Relaxed structures from a DFT study of an O vacancy holding one H in amorphous InGaZnO4

They can include metastable forms and reference structures, such as a clean host or a free molecule. Learned potentials proposed many of the starting structures, and made any amorphous part.

A periodic cell (24 Ga, 1 H, 24 In, 95 O and 24 Zn atoms, charge +1), relaxed in r2SCAN:
168
Lattice="12.9318 0 0 0 12.9318 0 0 0 12.9318" pbc="T T T"
O 11.116 1.624 0.144
In 7.766 3.49 0.164
O 4.529 8.636 0.235
O 1.982 11.819 0.27
Zn 11.037 6.056 0.398
O 0.034 6.412 0.399
In 6.319 7.183 0.415
O 7.948 1.38 0.52
O 2.582 1.605 0.672
Ga 3.297 5.42 0.695
O 5.09 0.952 0.752
O 7.615 5.524 0.777
Ga 1.415 2.994 0.927
In 5.632 10.243 1.078
O 1.466 9.038 1.19
Ga 8.667 11.565 1.514
In 11.023 3.249 1.555
O 4.689 6.183 1.553
Ga 0.528 7.579 1.728
Zn 3.284 8.358 1.659
Zn 10.243 8.517 1.683
O 2.135 4.466 1.791
Zn 2.665 12.7 1.761
O 6.855 11.841 1.861
O 0.019 2.58 1.996
O 8.935 3.352 2.017
O 6.662 8.631 1.998
O 10.798 5.326 2.247
O 9.415 10.099 2.308
O 4.205 11.345 2.318
In 8.67 5.436 2.568
O 9.557 12.784 2.607
In 5.277 0.238 2.77
In 8.397 1.491 2.78
O 1.859 6.877 2.819
O 12.008 8.117 2.766
O 9.29 7.411 3.124
O 6.432 1.878 3.204
Zn 5.302 5.554 3.199
O 3.057 0.712 3.334
Ga 1.471 5.105 3.45
O 3.204 9.036 3.446
H 11.969 10.996 3.38
In 7.915 8.963 3.619
Ga 0.023 2.319 3.84
Zn 3.25 2.557 3.909
O 11.148 2.709 3.865
O 7.075 5.07 3.888
Zn 12.584 9.65 3.895
Zn 10.275 11.463 3.861
In 11.093 6.522 4
Ga 4.034 10.602 4.022
O 4.541 3.917 4.12
O 1.514 3.355 4.202
O 12.789 5.392 4.439
Ga 2.854 7.57 4.512
O 5.703 9.853 4.54
O 0.344 0.667 4.56
O 4.677 6.833 4.582
In 6.424 3.164 4.831
O 8.567 10.602 4.807
O 5.342 12.498 4.821
Ga 2.086 0.195 5.048
O 8.509 2.236 4.992
O 9.447 5.136 5.009
O 2.317 5.823 5.089
O 2.683 11.376 5.063
Ga 10.024 3.308 5.151
Zn 6.844 11.392 5.186
O 7.309 7.655 5.34
O 0.581 8.964 5.393
Ga 5.407 8.295 5.51
Ga 7.583 5.804 5.617
O 3.257 1.553 5.727
Zn 4.138 5.169 5.654
O 10.781 12.013 5.67
O 11.17 7.122 6.019
Ga 0.81 5.224 6.066
O 3.458 8.533 6.082
Zn 12.264 0.135 6.247
Zn 2.019 10.015 6.251
O 6.095 4.827 6.358
In 4.88 0.534 6.623
Ga 9.393 11.172 6.582
Zn 8.137 1.34 6.714
O 6.278 2.121 6.699
Ga 12.646 7.985 6.687
O 7.761 12.269 6.746
O 0.505 3.591 6.805
O 10.452 3.435 6.921
O 1.264 0.272 6.961
In 10.316 5.557 7.14
O 9.519 9.39 7.168
In 2.223 2.48 7.294
O 3.307 4.438 7.276
O 5.857 8.772 7.262
O 8.337 6.123 7.396
O 0.759 6.543 7.356
In 7.878 8.268 7.458
In 5.231 3.677 8.019
O 11.77 0.954 8.125
O 2.344 10.129 8.126
In 4.032 8.933 8.194
O 4.092 1.863 8.319
In 12.079 3.123 8.347
O 12.316 8.709 8.322
O 5.189 12.343 8.338
O 9.873 11.61 8.387
O 8.556 1.194 8.678
Zn 2.748 5.73 8.719
Zn 10.705 9.791 8.733
O 11.445 5.177 8.808
In 7.228 12.311 8.836
In 0.816 0.075 8.983
Ga 10.255 0.355 9.008
O 1.228 2.296 9.161
Zn 12.752 6.5 9.17
O 3.015 7.497 9.335
Zn 7.741 5.797 9.359
O 7.532 7.768 9.455
O 12.838 11.233 9.547
O 6.631 4.162 9.551
In 1.009 9.445 9.555
Ga 4.452 0.641 9.7
O 3.974 4.433 9.77
Zn 7.484 2.354 10.025
O 7.579 10.702 10.002
O 4.938 9.336 10.136
O 2.978 12.407 10.143
O 1.238 5.329 10.23
O 11.26 2.859 10.26
O 6.306 0.749 10.429
Ga 6.755 9.131 10.478
O 10.129 9.301 10.545
In 2.257 3.479 10.641
O 9.23 5.78 10.592
O 0.102 7.754 10.736
O 10.296 12.772 10.802
Ga 10.107 4.204 10.942
Ga 5.3 4.635 11.035
Zn 3.934 10.876 11.001
O 0.193 0.573 11.122
O 3.648 1.776 11.107
Zn 9.214 10.921 11.058
Zn 11.991 11.845 11.229
O 8.754 2.941 11.325
Zn 9.039 7.643 11.29
In 3.833 7.853 11.277
O 2.33 9.649 11.278
O 5.41 6.379 11.532
Ga 12.185 2.132 11.687
Ga 0.949 6.417 11.726
Zn 11.597 8.758 11.706
In 2.135 0.437 11.86
O 0.753 3.143 12.138
O 7.42 8.522 12.081
O 5.908 3.301 12.172
O 5.366 11.3 12.217
Zn 9.52 0.884 12.336
O 12.439 10.37 12.353
In 6.597 0.005 12.529
O 3.473 4.017 12.467
O 2.572 6.717 12.526
O 10.87 4.339 12.608
O 8.593 11.851 12.635
Ga 4.341 2.35 12.788
Ga 1.282 10.193 12.75
O 10.365 7.771 12.874

A periodic cell (24 Ga, 1 H, 24 In, 95 O and 24 Zn atoms, charge +1), relaxed in HSE06:
168
Lattice="12.9318 0 0 0 12.9318 0 0 0 12.9318" pbc="T T T"
O 11.108 1.639 0.136
In 7.748 3.488 0.169
O 4.546 8.633 0.237
O 1.979 11.813 0.266
Zn 11.074 6.055 0.415
O 0.057 6.438 0.382
In 6.318 7.181 0.421
O 7.93 1.386 0.515
O 2.551 1.584 0.663
Ga 3.294 5.412 0.704
O 5.079 0.963 0.773
O 7.607 5.519 0.787
Ga 1.424 3.005 0.915
In 5.624 10.246 1.094
O 1.471 9.03 1.179
Ga 8.644 11.565 1.521
In 11.019 3.25 1.552
O 4.69 6.17 1.554
Zn 3.281 8.349 1.645
Ga 0.534 7.582 1.733
Zn 10.245 8.523 1.682
O 2.122 4.474 1.808
Zn 2.665 12.715 1.756
O 6.839 11.847 1.86
O 0.015 2.591 1.975
O 8.935 3.349 2.005
O 6.668 8.643 1.992
O 10.794 5.324 2.256
O 9.395 10.098 2.295
O 4.204 11.347 2.328
In 8.674 5.434 2.559
O 9.527 12.794 2.601
In 5.268 0.238 2.791
In 8.384 1.502 2.765
O 1.841 6.871 2.84
O 12.01 8.116 2.762
O 9.289 7.406 3.117
O 6.437 1.867 3.216
Zn 5.303 5.531 3.2
O 3.066 0.711 3.348
H 11.947 11.01 3.337
O 3.206 9.014 3.437
Ga 1.454 5.095 3.465
In 7.924 8.954 3.609
Ga 0.016 2.295 3.807
Zn 3.229 2.556 3.94
O 11.147 2.704 3.851
O 7.086 5.057 3.876
Zn 12.569 9.666 3.884
Zn 10.253 11.481 3.856
In 11.092 6.528 3.993
Ga 4.007 10.584 4.014
O 4.55 3.896 4.133
O 1.486 3.342 4.2
O 0.342 0.653 4.536
O 12.782 5.406 4.454
Ga 2.866 7.546 4.501
O 5.672 9.86 4.546
O 4.68 6.819 4.581
In 6.436 3.159 4.827
O 8.55 10.589 4.797
O 5.363 12.532 4.837
O 8.513 2.241 4.992
O 9.45 5.138 4.994
Ga 2.074 0.188 5.058
Ga 10.025 3.312 5.132
O 2.318 5.805 5.094
O 2.688 11.376 5.07
Zn 6.828 11.378 5.197
O 7.297 7.649 5.323
O 0.529 9.03 5.414
Ga 5.392 8.295 5.495
Ga 7.589 5.8 5.599
Zn 4.152 5.159 5.654
O 10.757 12.016 5.666
O 3.228 1.541 5.757
O 11.152 7.148 6
Ga 0.799 5.261 6.077
O 3.448 8.513 6.066
Zn 12.254 0.119 6.231
O 6.123 4.809 6.349
Zn 2.024 10.003 6.254
In 4.875 0.545 6.623
Ga 9.384 11.164 6.58
Zn 8.124 1.315 6.703
O 6.276 2.12 6.69
Ga 12.606 8.031 6.691
O 7.762 12.25 6.759
O 10.482 3.461 6.889
O 0.546 3.643 6.861
O 1.22 0.253 6.952
In 10.326 5.573 7.109
O 5.841 8.756 7.244
O 9.471 9.389 7.17
In 2.244 2.511 7.314
O 3.362 4.434 7.294
O 0.732 6.601 7.329
O 8.353 6.125 7.372
In 7.851 8.25 7.433
In 5.261 3.66 8.011
O 11.745 0.985 8.138
O 2.358 10.071 8.132
In 4.038 8.896 8.196
O 4.106 1.87 8.323
In 12.063 3.15 8.339
O 12.305 8.777 8.316
O 5.2 12.37 8.328
O 9.897 11.601 8.373
O 8.547 1.169 8.681
Zn 10.652 9.763 8.734
O 11.461 5.2 8.758
Zn 2.821 5.688 8.769
In 7.213 12.305 8.84
In 0.763 0.14 8.97
Ga 10.246 0.337 9.011
O 1.244 2.297 9.16
Zn 12.799 6.481 9.152
Zn 7.772 5.8 9.341
O 3.107 7.447 9.345
O 7.513 7.762 9.419
O 6.641 4.161 9.541
In 0.995 9.49 9.554
O 12.889 11.289 9.569
Ga 4.459 0.647 9.707
O 3.987 4.382 9.803
Zn 7.496 2.335 10.031
O 7.574 10.703 9.999
O 4.954 9.326 10.135
O 1.269 5.33 10.233
O 3.03 12.399 10.172
O 11.271 2.904 10.264
O 6.303 0.745 10.446
Ga 6.77 9.115 10.463
O 9.25 5.785 10.582
O 10.117 9.299 10.56
In 2.255 3.469 10.668
O 0.122 7.759 10.707
O 10.299 12.759 10.802
Ga 10.096 4.207 10.97
Ga 5.339 4.632 11.016
Zn 3.958 10.858 11.004
O 0.201 0.608 11.131
O 3.634 1.773 11.116
Zn 9.201 10.927 11.062
Zn 12.016 11.868 11.24
O 8.732 2.971 11.333
Zn 9.056 7.631 11.315
In 3.861 7.847 11.282
O 2.335 9.633 11.27
O 5.413 6.362 11.548
Ga 12.183 2.158 11.69
Ga 0.976 6.442 11.713
Zn 11.606 8.756 11.691
In 2.139 0.414 11.849
O 0.74 3.171 12.14
O 7.419 8.486 12.062
O 5.886 3.319 12.195
O 5.377 11.297 12.244
O 12.458 10.364 12.333
Zn 9.525 0.845 12.373
O 3.418 3.979 12.518
O 2.595 6.711 12.523
In 6.577 0.009 12.553
O 10.864 4.343 12.625
O 8.589 11.864 12.647
Ga 1.296 10.186 12.741
Ga 4.327 2.343 12.79
O 10.39 7.766 12.879

A periodic cell (24 Ga, 24 In, 96 O and 24 Zn atoms), relaxed in r2SCAN:
168
Lattice="12.9318 0 0 0 12.9318 0 0 0 12.9318" pbc="T T T"
O 11.13 1.702 0.116
In 7.776 3.566 0.13
O 2.098 11.814 0.205
O 12.895 6.511 0.273
O 4.5 8.667 0.294
Zn 10.956 6.14 0.383
In 6.332 7.228 0.407
O 7.95 1.438 0.465
O 5.1 0.984 0.575
O 2.641 1.8 0.588
Ga 3.304 5.489 0.626
O 7.613 5.582 0.795
Ga 1.384 3.059 0.91
In 5.657 10.267 1.075
O 1.472 9.193 1.342
Ga 8.685 11.643 1.449
In 11.006 3.309 1.567
O 4.648 6.277 1.564
Ga 0.513 7.62 1.614
O 2.139 4.547 1.703
Zn 10.353 8.66 1.685
Zn 3.36 8.24 1.799
O 6.869 11.905 1.782
O 0.015 2.681 2.023
O 8.914 3.415 2.006
O 6.691 8.662 2.003
Zn 2.376 12.249 2.001
O 10.8 5.409 2.235
O 9.503 10.243 2.318
O 4.235 11.312 2.338
In 5.167 0.33 2.589
In 8.681 5.504 2.601
O 9.524 12.893 2.567
In 8.295 1.555 2.707
O 1.898 6.975 2.668
O 12.085 8.251 2.681
O 3.074 0.777 3.14
O 6.338 1.982 3.077
O 9.336 7.502 3.091
Zn 5.271 5.652 3.224
Ga 1.539 5.249 3.364
Zn 1.122 9.78 3.412
O 1.242 11.648 3.442
In 7.938 8.984 3.626
O 3.143 9.164 3.564
Ga 0.007 2.536 3.899
Zn 3.216 2.574 3.888
O 11.117 2.852 3.859
O 7.043 5.129 3.873
In 11.2 6.697 3.904
Zn 10.11 11.585 3.867
O 4.491 3.983 4.084
Ga 4.202 10.724 4.108
O 1.555 3.528 4.171
O 12.844 5.486 4.349
Ga 1.982 0.045 4.649
O 4.676 6.943 4.624
O 5.807 9.864 4.552
O 5.459 12.557 4.639
O 0.329 0.959 4.726
In 6.347 3.179 4.782
Ga 2.809 7.748 4.766
O 8.591 10.6 4.823
O 8.436 2.284 4.962
O 9.409 5.214 4.992
O 2.339 5.949 5.028
Ga 9.948 3.368 5.139
Zn 6.917 11.482 5.14
O 1.049 8.844 5.303
O 7.354 7.679 5.363
O 3.133 11.582 5.416
O 3.091 1.477 5.584
Zn 4.126 5.217 5.628
Ga 7.569 5.819 5.625
Ga 5.503 8.341 5.582
O 10.859 11.96 5.587
O 11.305 7.208 5.939
Ga 0.879 5.179 5.973
O 3.631 8.643 6.214
Zn 12.275 0.177 6.252
O 6.086 4.819 6.344
Zn 2.185 10.189 6.353
In 4.65 0.396 6.458
Ga 12.857 8.003 6.541
O 6.116 2.045 6.593
Ga 9.466 11.169 6.578
Zn 8.001 1.363 6.674
O 0.418 3.57 6.683
O 7.823 12.273 6.727
O 10.388 3.519 6.902
In 10.35 5.663 7.033
O 1.196 0.212 7.088
In 2.075 2.343 7.18
O 3.213 4.421 7.172
O 9.62 9.397 7.176
O 0.865 6.511 7.287
O 5.983 8.881 7.321
O 8.357 6.166 7.4
In 7.968 8.312 7.514
In 5.125 3.628 7.952
O 11.698 1.046 8.111
O 3.957 1.829 8.222
O 12.484 8.775 8.156
O 2.445 10.211 8.223
O 5.122 12.342 8.239
In 12.036 3.209 8.304
In 4.139 9.004 8.268
O 9.986 11.647 8.337
O 8.485 1.216 8.643
Zn 2.718 5.791 8.598
O 11.462 5.283 8.707
Zn 10.882 9.861 8.693
In 7.135 12.346 8.768
Ga 10.194 0.415 8.966
In 0.689 0.128 9.051
O 1.133 2.383 9.117
Zn 12.776 6.587 9.062
Zn 7.727 5.791 9.325
O 3.069 7.526 9.32
O 6.575 4.179 9.47
O 7.576 7.801 9.508
In 1.058 9.487 9.548
Ga 4.383 0.655 9.614
O 12.781 11.216 9.604
O 3.946 4.489 9.66
O 7.605 10.75 9.927
Zn 7.4 2.406 10.001
O 1.223 5.393 10.154
O 4.964 9.38 10.198
O 3 12.423 10.217
O 11.281 2.972 10.257
O 6.243 0.764 10.35
Ga 6.783 9.202 10.498
O 10.176 9.36 10.474
In 2.225 3.534 10.551
O 9.207 5.806 10.573
O 0.088 7.825 10.657
O 10.318 12.848 10.765
Ga 10.071 4.236 10.943
O 3.625 1.876 11.005
Ga 5.221 4.683 10.993
Zn 9.254 10.991 10.96
Zn 3.927 10.917 11.078
O 0.226 0.614 11.168
Zn 9.037 7.698 11.242
O 8.734 2.945 11.274
In 3.835 7.891 11.294
O 2.332 9.638 11.311
Zn 11.983 11.886 11.287
O 5.404 6.423 11.529
Ga 0.93 6.464 11.636
Ga 12.209 2.202 11.663
Zn 11.598 8.809 11.684
In 2.206 0.509 11.921
O 0.731 3.272 12.112
O 5.942 3.348 12.088
O 7.431 8.591 12.1
O 5.451 11.271 12.186
Zn 9.525 0.995 12.27
O 3.569 4.173 12.318
O 12.444 10.399 12.41
In 6.626 0.023 12.451
O 2.514 6.798 12.51
O 10.724 4.408 12.647
O 8.632 11.898 12.567
Ga 4.343 2.433 12.693
Ga 1.3 10.223 12.764
O 10.333 7.875 12.858

A periodic cell (24 Ga, 1 H, 24 In, 95 O and 24 Zn atoms, net moment 1 μB), relaxed in r2SCAN:
168
Lattice="12.9318 0 0 0 12.9318 0 0 0 12.9318" pbc="T T T"
O 10.552 7.845 0.015
O 11.119 1.643 0.117
In 7.757 3.517 0.17
O 4.494 8.692 0.233
Zn 2.771 9.663 0.2
O 0.141 6.296 0.342
O 1.994 11.65 0.321
Zn 11.13 6.075 0.397
In 6.375 7.157 0.389
O 7.925 1.4 0.515
O 2.44 1.486 0.574
O 7.789 5.578 0.706
O 4.983 0.932 0.847
Ga 1.466 3.017 0.839
Ga 3.287 5.449 0.755
O 1.11 9.221 1.033
Ga 0.31 10.93 0.952
In 5.633 10.205 1.13
O 4.947 5.834 1.337
In 11.031 3.275 1.525
Ga 0.622 7.565 1.58
Ga 8.684 11.585 1.565
Zn 2.858 12.813 1.66
Zn 10.437 8.61 1.753
O 2.365 4.248 1.92
O 6.817 8.648 1.911
O 6.849 11.819 1.897
O 0.057 2.723 1.983
O 8.949 3.361 2.009
O 10.856 5.345 2.236
O 4.106 11.281 2.319
O 1.975 6.658 2.444
O 9.557 10.185 2.407
In 8.739 5.465 2.554
O 9.616 12.838 2.566
In 8.426 1.521 2.827
O 12.217 8.103 2.792
In 5.334 0.131 2.949
Zn 5.332 5.417 3.111
O 9.397 7.455 3.101
O 6.443 1.856 3.23
O 3.14 0.788 3.344
H 12.237 10.878 3.286
Ga 1.488 4.968 3.409
In 8.009 8.97 3.576
Zn 10.637 11.519 3.65
Ga 0.001 2.332 3.812
O 11.131 2.715 3.838
O 7.126 5.058 3.845
O 2.323 9.116 3.781
Zn 0.287 9.584 3.832
Zn 3.285 2.634 3.918
Ga 2.898 7.406 3.877
Ga 3.63 10.453 3.928
In 11.186 6.573 3.968
O 4.67 7.019 4.051
O 1.501 3.291 4.296
O 4.55 3.978 4.253
O 12.854 5.406 4.377
O 5.248 9.745 4.396
O 0.289 0.686 4.559
In 6.435 3.182 4.842
Ga 2.049 0.261 4.919
O 2.374 5.884 4.916
O 8.534 2.264 5.01
O 9.501 5.177 4.953
O 8.242 10.42 4.985
O 5.446 12.524 4.978
Ga 10.047 3.347 5.149
O 2.622 11.474 5.055
O 7.258 7.616 5.26
Ga 5.436 8.206 5.391
O 10.636 12.049 5.471
Ga 7.664 5.789 5.583
Zn 6.48 11.014 5.613
Zn 4.232 5.544 5.744
O 0.246 9.572 5.735
O 3.094 1.511 5.848
Ga 0.87 5.423 6.015
O 11.292 7.167 5.978
Zn 12.16 12.886 6.213
O 6.185 4.856 6.326
Ga 9.367 11.126 6.481
Zn 8.093 1.238 6.65
O 4.375 7.365 6.638
Zn 1.602 10.715 6.564
In 4.834 0.593 6.66
O 6.288 2.145 6.705
Ga 12.641 8.184 6.735
O 7.784 12.222 6.832
O 10.531 3.541 6.892
O 0.591 3.826 6.869
O 1.038 12.604 6.927
O 6.038 9.482 6.952
In 10.397 5.66 7.119
O 9.613 9.377 7.168
In 2.322 2.755 7.306
O 3.42 4.561 7.273
O 8.42 6.21 7.317
O 0.847 6.747 7.266
In 7.856 8.403 7.274
In 5.322 3.747 7.989
O 2.527 9.96 8.022
O 11.785 1.038 8.088
In 4.272 8.847 8.098
O 10.167 11.63 8.2
O 4.131 1.966 8.333
In 12.117 3.223 8.33
O 5.191 12.421 8.38
O 12.369 8.678 8.475
O 8.566 1.192 8.652
Zn 2.851 5.806 8.716
O 11.522 5.288 8.787
Zn 10.743 9.8 8.754
In 0.735 0.129 8.938
Ga 10.259 0.361 8.94
In 7.21 12.319 8.876
O 1.266 2.29 9.075
Zn 12.802 6.657 9.123
O 7.331 7.784 9.176
Zn 7.799 5.904 9.28
O 3.066 7.549 9.344
O 6.713 4.204 9.529
In 1.257 9.412 9.599
Ga 4.474 0.723 9.718
O 0.123 11.207 9.699
O 4.02 4.442 9.805
Zn 7.549 2.346 9.995
O 5.114 9.343 10.022
O 7.722 10.715 9.991
O 1.281 5.351 10.134
O 3.049 12.402 10.09
O 11.261 2.94 10.231
Ga 6.909 9.108 10.387
O 6.33 0.785 10.471
O 9.267 5.869 10.549
In 2.276 3.49 10.643
O 10.206 9.306 10.588
O 10.26 12.796 10.743
O 0.216 7.84 10.822
Zn 4.119 10.883 10.798
Ga 10.093 4.265 10.934
Ga 5.416 4.651 10.982
O 0.194 0.635 11.089
O 3.623 1.755 11.122
Zn 9.288 10.913 11.15
In 3.986 7.829 11.206
O 2.644 9.608 11.195
Zn 11.989 11.905 11.177
O 8.739 3.015 11.317
Zn 9.222 7.642 11.425
O 5.558 6.399 11.451
Ga 12.175 2.191 11.659
Ga 1.048 6.408 11.661
Zn 11.76 8.896 11.744
In 2.13 0.255 11.801
O 7.522 8.453 11.99
O 0.702 3.24 12.099
O 5.859 3.336 12.212
O 5.359 11.318 12.256
Zn 9.521 0.849 12.362
O 2.675 6.679 12.452
In 6.553 0.031 12.6
O 3.295 3.931 12.556
O 10.835 4.377 12.602
O 11.951 10.652 12.612
O 8.607 11.861 12.687
Ga 4.302 2.345 12.801

A periodic cell (24 Ga, 1 H, 24 In, 95 O and 24 Zn atoms, net moment 1 μB), relaxed in HSE06:
168
Lattice="12.9318 0 0 0 12.9318 0 0 0 12.9318" pbc="T T T"
O 10.551 7.844 0.016
O 11.108 1.663 0.1
In 7.738 3.504 0.177
O 4.507 8.693 0.224
Zn 2.768 9.649 0.184
O 0.148 6.363 0.324
O 2.038 11.661 0.285
Zn 11.156 6.082 0.416
In 6.371 7.148 0.388
O 7.904 1.396 0.516
O 2.429 1.498 0.544
Ga 3.295 5.441 0.735
O 7.763 5.555 0.726
O 4.953 0.915 0.842
Ga 1.45 3.015 0.836
Ga 0.352 10.974 0.955
O 1.139 9.257 1.093
In 5.631 10.19 1.154
O 4.936 5.846 1.344
In 11.022 3.277 1.519
Ga 0.63 7.594 1.591
Ga 8.666 11.585 1.577
Zn 2.94 12.833 1.605
Zn 10.43 8.611 1.756
O 2.317 4.282 1.887
O 6.813 8.638 1.918
O 6.841 11.811 1.915
O 0.036 2.704 1.965
O 8.948 3.351 2.002
O 10.847 5.341 2.246
O 4.121 11.273 2.342
O 9.535 10.182 2.404
O 1.948 6.674 2.479
In 8.739 5.458 2.55
O 9.6 12.845 2.56
In 8.43 1.527 2.834
O 12.207 8.105 2.792
In 5.351 0.107 2.978
Zn 5.336 5.425 3.114
O 9.389 7.445 3.099
O 3.172 0.797 3.326
O 6.455 1.825 3.251
H 12.238 10.885 3.25
Ga 1.473 4.98 3.406
In 8.01 8.955 3.576
Zn 10.637 11.518 3.628
Ga 12.925 2.32 3.79
O 11.131 2.713 3.838
O 7.135 5.049 3.84
O 2.327 9.107 3.825
Zn 0.285 9.583 3.84
Zn 3.279 2.644 3.928
Ga 2.891 7.398 3.9
Ga 3.622 10.449 3.946
In 11.184 6.577 3.962
O 4.66 7.008 4.068
O 4.565 3.968 4.244
O 1.487 3.289 4.257
O 12.847 5.414 4.385
O 5.23 9.735 4.42
O 0.307 0.681 4.536
In 6.44 3.183 4.832
Ga 2.07 0.27 4.859
O 9.499 5.179 4.945
O 2.37 5.865 4.921
O 8.539 2.269 5.01
O 8.227 10.392 4.987
O 5.438 12.512 4.998
Ga 10.048 3.355 5.143
O 2.615 11.488 5.057
O 7.252 7.605 5.263
Ga 5.433 8.196 5.4
O 10.617 12.038 5.453
Ga 7.667 5.783 5.578
Zn 6.472 10.994 5.625
Zn 4.235 5.537 5.748
O 0.231 9.598 5.738
O 3.072 1.501 5.854
Ga 0.864 5.426 6.016
O 11.28 7.191 5.959
Zn 12.161 12.847 6.169
O 6.202 4.837 6.32
Ga 9.362 11.116 6.475
Zn 8.073 1.224 6.641
O 4.379 7.356 6.644
Zn 1.599 10.732 6.578
In 4.821 0.601 6.654
O 6.276 2.139 6.68
Ga 12.63 8.204 6.727
O 7.792 12.208 6.839
O 10.546 3.572 6.873
O 0.614 3.832 6.881
O 6.032 9.457 6.966
O 0.986 12.594 6.957
In 10.401 5.682 7.095
O 0.832 6.77 7.235
O 9.581 9.379 7.179
In 2.329 2.75 7.32
O 3.446 4.536 7.276
O 8.428 6.206 7.307
In 7.845 8.389 7.269
In 5.332 3.728 7.977
O 2.522 9.923 8.017
O 11.738 1.082 8.11
In 4.267 8.827 8.106
O 10.195 11.63 8.181
O 4.139 1.959 8.327
In 12.104 3.26 8.321
O 5.204 12.442 8.359
O 12.378 8.71 8.465
O 8.542 1.169 8.66
O 11.546 5.322 8.734
Zn 2.893 5.777 8.739
Zn 10.724 9.787 8.752
In 0.631 0.179 8.923
Ga 10.235 0.348 8.939
In 7.196 12.308 8.87
O 1.262 2.295 9.071
Zn 12.83 6.678 9.102
O 7.355 7.78 9.173
Zn 7.811 5.894 9.275
O 3.124 7.516 9.348
O 6.699 4.192 9.52
In 1.256 9.456 9.605
Ga 4.482 0.719 9.72
O 0.163 11.252 9.731
O 4.016 4.412 9.81
Zn 7.541 2.333 10.013
O 5.128 9.324 10.02
O 7.71 10.717 9.989
O 1.294 5.363 10.144
O 11.271 2.995 10.234
O 3.139 12.376 10.153
Ga 6.918 9.095 10.381
O 6.32 0.771 10.485
O 9.281 5.866 10.541
O 10.205 9.318 10.597
In 2.264 3.495 10.652
O 10.258 12.784 10.741
O 0.232 7.867 10.802
Zn 4.16 10.853 10.843
Ga 10.078 4.268 10.965
Ga 5.407 4.632 10.981
O 0.193 0.665 11.089
O 3.6 1.769 11.103
Zn 9.27 10.922 11.149
In 4.004 7.818 11.206
O 2.658 9.578 11.184
Zn 11.996 11.922 11.198
O 8.72 3.033 11.329
Zn 9.229 7.642 11.425
O 5.55 6.373 11.465
Ga 1.063 6.445 11.649
Ga 12.169 2.218 11.653
In 2.126 0.257 11.77
Zn 11.759 8.905 11.751
O 7.515 8.426 11.981
O 0.698 3.257 12.099
O 5.852 3.322 12.213
O 5.408 11.29 12.292
Zn 9.523 0.819 12.394
O 3.307 3.932 12.548
O 2.683 6.686 12.453
In 6.541 0.027 12.617
O 10.835 4.388 12.62
O 12 10.655 12.616
O 8.609 11.867 12.703
Ga 4.285 2.333 12.781
